Relaxed structures from a DFT study of Ru(PF3) adsorbed on Ru(0001) precovered with 9.8 O per nm²

They can include metastable forms and reference structures, such as a clean host or a free molecule. Learned potentials proposed many of the starting structures, and made any amorphous part.

A slab (F3O10PRu65), relaxed in rev-vdW-DF2 with the first 32 atoms held:
79
Lattice="10.8425 0 0 -5.4212 9.3898 0 0 0 25" pbc="T T F"
Ru 0 1.565 6
Ru 2.711 1.565 6
Ru 5.421 1.565 6
Ru 8.132 1.565 6
Ru -1.355 3.912 6
Ru 1.355 3.912 6
Ru 4.066 3.912 6
Ru 6.777 3.912 6
Ru -2.711 6.26 6
Ru 0 6.26 6
Ru 2.711 6.26 6
Ru 5.421 6.26 6
Ru -4.066 8.607 6
Ru -1.355 8.607 6
Ru 1.355 8.607 6
Ru 4.066 8.607 6
Ru 1.355 0.783 8.138
Ru 4.066 0.783 8.138
Ru 6.777 0.783 8.138
Ru 9.487 0.783 8.138
Ru 0 3.13 8.138
Ru 2.711 3.13 8.138
Ru 5.421 3.13 8.138
Ru 8.132 3.13 8.138
Ru -1.355 5.477 8.138
Ru 1.355 5.477 8.138
Ru 4.066 5.477 8.138
Ru 6.777 5.477 8.138
Ru -2.711 7.825 8.138
Ru 0 7.825 8.138
Ru 2.711 7.825 8.138
Ru 5.421 7.825 8.138
Ru 5.419 1.567 10.236
Ru -1.357 3.931 10.247
Ru 2.728 6.25 10.248
Ru 4.076 8.609 10.245
Ru -0.041 1.59 10.274
Ru 2.731 1.559 10.266
Ru 8.127 1.559 10.252
Ru 1.348 3.918 10.277
Ru 4.069 3.916 10.277
Ru 6.778 3.913 10.312
Ru 5.412 6.248 10.255
Ru -2.702 6.254 10.262
Ru -0.027 6.252 10.273
Ru -4.07 8.564 10.267
Ru -1.363 8.626 10.281
Ru 1.357 8.626 10.308
Ru 1.286 0.753 12.271
Ru 6.728 0.766 12.422
Ru 9.513 0.752 12.399
Ru 8.168 3.148 12.404
Ru 2.654 3.17 12.391
Ru 5.402 3.163 12.372
Ru 4.078 5.404 12.443
Ru 1.394 5.5 12.373
Ru 6.767 5.455 12.421
Ru 2.714 7.847 12.444
Ru 0.035 7.859 12.356
Ru 5.428 7.858 12.432
Ru 4.081 0.728 12.467
Ru 0.087 3.106 12.492
Ru -1.352 5.474 12.476
Ru -2.704 7.933 12.458
O 8.128 1.55 13.601
O 5.435 6.226 13.647
O -2.748 6.305 13.631
O 0.056 6.35 13.612
O 5.411 1.678 13.662
O -1.319 3.866 13.68
O 2.72 6.212 13.653
O 4.094 8.633 13.695
O 1.502 3.121 14.047
O -2.053 9.089 14.063
Ru 2.258 1.318 14.377
P 0.878 0.614 15.967
F -0.585 1.171 15.966
F -4.838 8.469 16.053
F 1.237 0.879 17.477

A slab (F3O10PRu65), relaxed in rev-vdW-DF2 with the first 32 atoms held:
79
Lattice="10.8425 0 0 -5.4212 9.3898 0 0 0 25" pbc="T T F"
Ru 0 1.565 6
Ru 2.711 1.565 6
Ru 5.421 1.565 6
Ru 8.132 1.565 6
Ru -1.355 3.912 6
Ru 1.355 3.912 6
Ru 4.066 3.912 6
Ru 6.777 3.912 6
Ru -2.711 6.26 6
Ru 0 6.26 6
Ru 2.711 6.26 6
Ru 5.421 6.26 6
Ru -4.066 8.607 6
Ru -1.355 8.607 6
Ru 1.355 8.607 6
Ru 4.066 8.607 6
Ru 1.355 0.783 8.138
Ru 4.066 0.783 8.138
Ru 6.777 0.783 8.138
Ru 9.487 0.783 8.138
Ru 0 3.13 8.138
Ru 2.711 3.13 8.138
Ru 5.421 3.13 8.138
Ru 8.132 3.13 8.138
Ru -1.355 5.477 8.138
Ru 1.355 5.477 8.138
Ru 4.066 5.477 8.138
Ru 6.777 5.477 8.138
Ru -2.711 7.825 8.138
Ru 0 7.825 8.138
Ru 2.711 7.825 8.138
Ru 5.421 7.825 8.138
Ru 5.417 1.566 10.239
Ru -4.074 8.579 10.24
Ru 4.082 8.604 10.245
Ru -0.045 1.589 10.266
Ru 2.732 1.562 10.264
Ru 8.128 1.576 10.272
Ru -1.362 3.925 10.256
Ru 1.349 3.916 10.288
Ru 4.078 3.908 10.308
Ru 6.78 3.908 10.275
Ru -2.714 6.255 10.3
Ru -0.009 6.25 10.257
Ru 2.72 6.251 10.251
Ru 5.424 6.263 10.257
Ru -1.355 8.618 10.262
Ru 1.358 8.618 10.311
Ru 1.287 0.758 12.257
Ru 0.011 7.848 12.349
Ru 6.735 0.738 12.433
Ru 9.505 0.757 12.395
Ru 5.378 3.114 12.433
Ru 2.666 3.154 12.407
Ru 4.048 5.436 12.438
Ru -1.377 5.487 12.427
Ru 1.406 5.493 12.384
Ru 6.8 5.504 12.414
Ru 2.711 7.832 12.446
Ru 5.473 7.844 12.422
Ru -2.714 7.896 12.369
Ru 4.084 0.719 12.457
Ru 0.093 3.096 12.498
Ru 8.18 3.138 12.472
O 8.153 1.499 13.632
O 6.755 3.946 13.643
O -0.006 6.343 13.592
O 5.466 6.268 13.641
O 5.389 1.551 13.699
O -1.274 3.93 13.679
O 2.705 6.224 13.687
O 4.127 8.621 13.662
O -2.092 8.988 14.008
O 1.509 3.066 14.057
Ru 2.263 1.254 14.37
P 0.887 0.544 15.963
F -0.574 1.105 15.977
F -4.831 8.399 16.035
F 1.257 0.791 17.473

A slab (F3O10PRu65), relaxed in rev-vdW-DF2 with the first 32 atoms held:
79
Lattice="10.8425 0 0 -5.4212 9.3898 0 0 0 25" pbc="T T F"
Ru 0 1.565 6
Ru 2.711 1.565 6
Ru 5.421 1.565 6
Ru 8.132 1.565 6
Ru -1.355 3.912 6
Ru 1.355 3.912 6
Ru 4.066 3.912 6
Ru 6.777 3.912 6
Ru -2.711 6.26 6
Ru 0 6.26 6
Ru 2.711 6.26 6
Ru 5.421 6.26 6
Ru -4.066 8.607 6
Ru -1.355 8.607 6
Ru 1.355 8.607 6
Ru 4.066 8.607 6
Ru 1.355 0.783 8.138
Ru 4.066 0.783 8.138
Ru 6.777 0.783 8.138
Ru 9.487 0.783 8.138
Ru 0 3.13 8.138
Ru 2.711 3.13 8.138
Ru 5.421 3.13 8.138
Ru 8.132 3.13 8.138
Ru -1.355 5.477 8.138
Ru 1.355 5.477 8.138
Ru 4.066 5.477 8.138
Ru 6.777 5.477 8.138
Ru -2.711 7.825 8.138
Ru 0 7.825 8.138
Ru 2.711 7.825 8.138
Ru 5.421 7.825 8.138
Ru 5.409 6.245 10.244
Ru 2.73 6.251 10.246
Ru -0.034 1.587 10.261
Ru 2.724 1.561 10.268
Ru 5.428 1.574 10.253
Ru 8.12 1.555 10.258
Ru -1.359 3.928 10.255
Ru 1.349 3.91 10.272
Ru 4.071 3.923 10.273
Ru 6.777 3.922 10.306
Ru -0.03 6.249 10.274
Ru -2.704 6.257 10.266
Ru -4.067 8.57 10.256
Ru -1.36 8.619 10.3
Ru 1.344 8.63 10.266
Ru 4.066 8.612 10.282
Ru 1.255 0.729 12.289
Ru 9.559 0.725 12.38
Ru 8.163 3.139 12.409
Ru 2.667 3.173 12.384
Ru 5.4 3.181 12.372
Ru 4.084 5.428 12.422
Ru 1.382 5.478 12.376
Ru 6.763 5.472 12.427
Ru 0.013 7.835 12.404
Ru 2.721 7.852 12.414
Ru 5.396 7.905 12.379
Ru 4.057 0.757 12.468
Ru 6.766 0.797 12.467
Ru 0.097 3.109 12.473
Ru -1.355 5.482 12.472
Ru -2.688 7.946 12.466
O 8.242 1.537 13.602
O 2.749 6.221 13.63
O -2.759 6.31 13.635
O 0.033 6.264 13.633
O 5.413 6.339 13.613
O 5.389 1.72 13.662
O -1.333 3.87 13.656
O 1.353 8.609 13.67
O 1.505 3.144 14.037
O -2.077 9.127 14.074
Ru 2.231 1.338 14.395
F 5.801 8.493 15.85
P 0.788 0.619 15.903
F -0.643 1.26 15.911
F 1.11 0.726 17.44
